Relaxed structures: RuAl(110) on MoC(10−11) (tungsten carbide structure)

The metal film is strained to fit the substrate, and the learned potential PET-MAD placed it. DFT then relaxed the substrate's upper half and the film's two nearest planes, with the rest of the film rigid.

The strained film alone (24 Al and 24 Ru atoms), relaxed in r2SCAN+rVV10:
48
Lattice="-5.0894 2.7121 0 -7.9627 -10.8484 0 0 0 27.2609" pbc="T T F"
Al -7.204 -8.688 15.394
Al -9.825 -7.572 15.394
Ru -7.71 -6.061 15.45
Al -5.474 -4.857 15.395
Al -7.943 -3.263 15.395
Ru -5.707 -2.058 15.45
Al -3.594 -0.551 15.393
Al -6.212 0.568 15.395
Ru -4.097 2.075 15.449
Ru -10.056 -4.774 15.452
Ru -3.359 -3.348 15.451
Ru -1.358 0.652 15.451
Ru -8.514 -8.129 17.512
Ru -11.059 -6.773 17.503
Al -6.339 -6.773 17.507
Ru -4.163 -5.417 17.513
Ru -6.708 -4.061 17.503
Al -7.077 -1.348 17.508
Ru -2.357 -1.349 17.503
Ru -4.902 0.007 17.512
Al -2.727 1.363 17.509
Al -8.883 -5.417 17.568
Al -4.532 -2.705 17.567
Al -0.182 0.007 17.567
Al -7.242 -8.807 19.605
Al -9.786 -7.451 19.605
Ru -7.611 -6.095 19.605
Ru -10.156 -4.739 19.605
Al -5.436 -4.739 19.605
Al -7.98 -3.383 19.605
Ru -3.26 -3.383 19.605
Ru -5.805 -2.027 19.605
Al -3.63 -0.671 19.605
Al -6.174 0.685 19.605
Ru -1.454 0.685 19.605
Ru -3.999 2.041 19.605
Ru -8.514 -8.129 21.71
Ru -11.059 -6.773 21.71
Al -6.339 -6.773 21.71
Al -8.883 -5.417 21.71
Ru -4.163 -5.417 21.71
Ru -6.708 -4.061 21.71
Al -4.533 -2.705 21.71
Al -7.077 -1.349 21.71
Ru -2.357 -1.349 21.71
Ru -4.902 0.007 21.71
Al -0.182 0.007 21.71
Al -2.727 1.363 21.71

The substrate's slab alone (35 C and 35 Mo atoms), relaxed in r2SCAN+rVV10:
70
Lattice="-5.0894 2.7121 0 -7.9627 -10.8484 0 0 0 27.2609" pbc="T T F"
C -12.048 -7.75 5.5
C -8.002 -7.75 5.5
C -9.046 -5.038 5.5
C -5 -5.038 5.5
C -6.044 -2.326 5.5
C -1.998 -2.326 5.5
C -3.042 0.386 5.5
Mo -8.837 -9.629 5.746
Mo -9.88 -6.916 5.746
Mo -5.835 -6.916 5.746
Mo -6.878 -4.204 5.746
Mo -7.922 -1.492 5.746
Mo -3.876 -1.492 5.746
Mo -4.92 1.22 5.746
C -9.83 -8.454 7.317
C -10.874 -5.742 7.317
C -6.828 -5.742 7.317
C -7.871 -3.029 7.317
C -3.826 -3.029 7.317
C -4.869 -0.317 7.317
C -0.824 -0.317 7.317
Mo -11.874 -7.683 7.6
Mo -7.828 -7.683 7.6
Mo -8.872 -4.971 7.6
Mo -4.826 -4.971 7.6
Mo -5.87 -2.259 7.6
Mo -1.824 -2.259 7.6
Mo -2.868 0.453 7.6
C -7.769 -9.217 9.179
C -8.813 -6.505 9.179
C -9.857 -3.793 9.179
C -5.811 -3.793 9.179
C -6.855 -1.081 9.179
C -2.809 -1.081 9.179
C -3.853 1.631 9.179
Mo -9.773 -8.431 9.494
Mo -10.817 -5.719 9.494
Mo -6.771 -5.719 9.494
Mo -7.815 -3.007 9.494
Mo -3.769 -3.007 9.494
Mo -4.813 -0.295 9.494
Mo -0.767 -0.295 9.494
C -10.765 -7.256 11.086
C -6.719 -7.256 11.086
C -7.763 -4.543 11.086
C -3.717 -4.543 11.086
C -4.761 -1.831 11.086
C -5.804 0.881 11.086
C -1.759 0.881 11.086
Mo -7.706 -9.192 11.364
Mo -8.749 -6.48 11.364
Mo -9.793 -3.768 11.364
Mo -5.747 -3.768 11.364
Mo -6.791 -1.056 11.364
Mo -2.745 -1.056 11.364
Mo -3.789 1.656 11.364
C -12.741 -8.016 12.939
C -8.696 -8.016 12.939
C -9.739 -5.304 12.939
C -5.693 -5.304 12.939
C -6.737 -2.592 12.939
C -2.691 -2.592 12.939
C -3.735 0.12 12.939
Mo -9.647 -9.941 13.157
Mo -10.691 -7.229 13.157
Mo -6.645 -7.229 13.157
Mo -7.688 -4.517 13.157
Mo -3.643 -4.517 13.157
Mo -4.686 -1.805 13.157
Mo -5.73 0.908 13.157

The strained film alone (24 Al and 24 Ru atoms), relaxed in r2SCAN+rVV10:
48
Lattice="-5.0894 2.7121 0 -7.9627 -10.8484 0 0 0 27.2609" pbc="T T F"
Al -7.416 -8.664 15.463
Al -9.961 -7.308 15.463
Ru -7.785 -5.953 15.508
Ru -10.33 -4.597 15.508
Al -5.61 -4.596 15.463
Al -8.155 -3.24 15.463
Ru -3.434 -3.241 15.507
Ru -5.979 -1.884 15.507
Al -3.804 -0.528 15.463
Al -6.349 0.828 15.463
Ru -1.628 0.828 15.508
Ru -4.173 2.184 15.508
Ru -8.689 -7.987 17.572
Ru -11.233 -6.631 17.572
Al -6.513 -6.631 17.589
Al -9.058 -5.275 17.589
Ru -4.338 -5.275 17.572
Ru -6.883 -3.919 17.572
Al -4.707 -2.563 17.589
Al -7.252 -1.207 17.589
Ru -2.532 -1.207 17.572
Ru -5.077 0.149 17.572
Al -0.357 0.149 17.589
Al -2.901 1.505 17.589
Al -7.417 -8.665 19.662
Al -9.961 -7.309 19.662
Ru -7.786 -5.953 19.662
Ru -10.331 -4.597 19.662
Al -5.611 -4.597 19.662
Al -8.155 -3.241 19.662
Ru -3.435 -3.241 19.662
Ru -5.98 -1.885 19.662
Al -3.805 -0.529 19.662
Al -6.349 0.827 19.662
Ru -1.629 0.827 19.662
Ru -4.174 2.183 19.662
Ru -8.689 -7.987 21.767
Ru -11.234 -6.631 21.767
Al -6.514 -6.631 21.767
Al -9.058 -5.275 21.767
Ru -4.338 -5.275 21.767
Ru -6.883 -3.919 21.767
Al -4.708 -2.563 21.767
Al -7.252 -1.207 21.767
Ru -2.532 -1.207 21.767
Ru -5.077 0.149 21.767
Al -0.357 0.149 21.767
Al -2.902 1.505 21.767
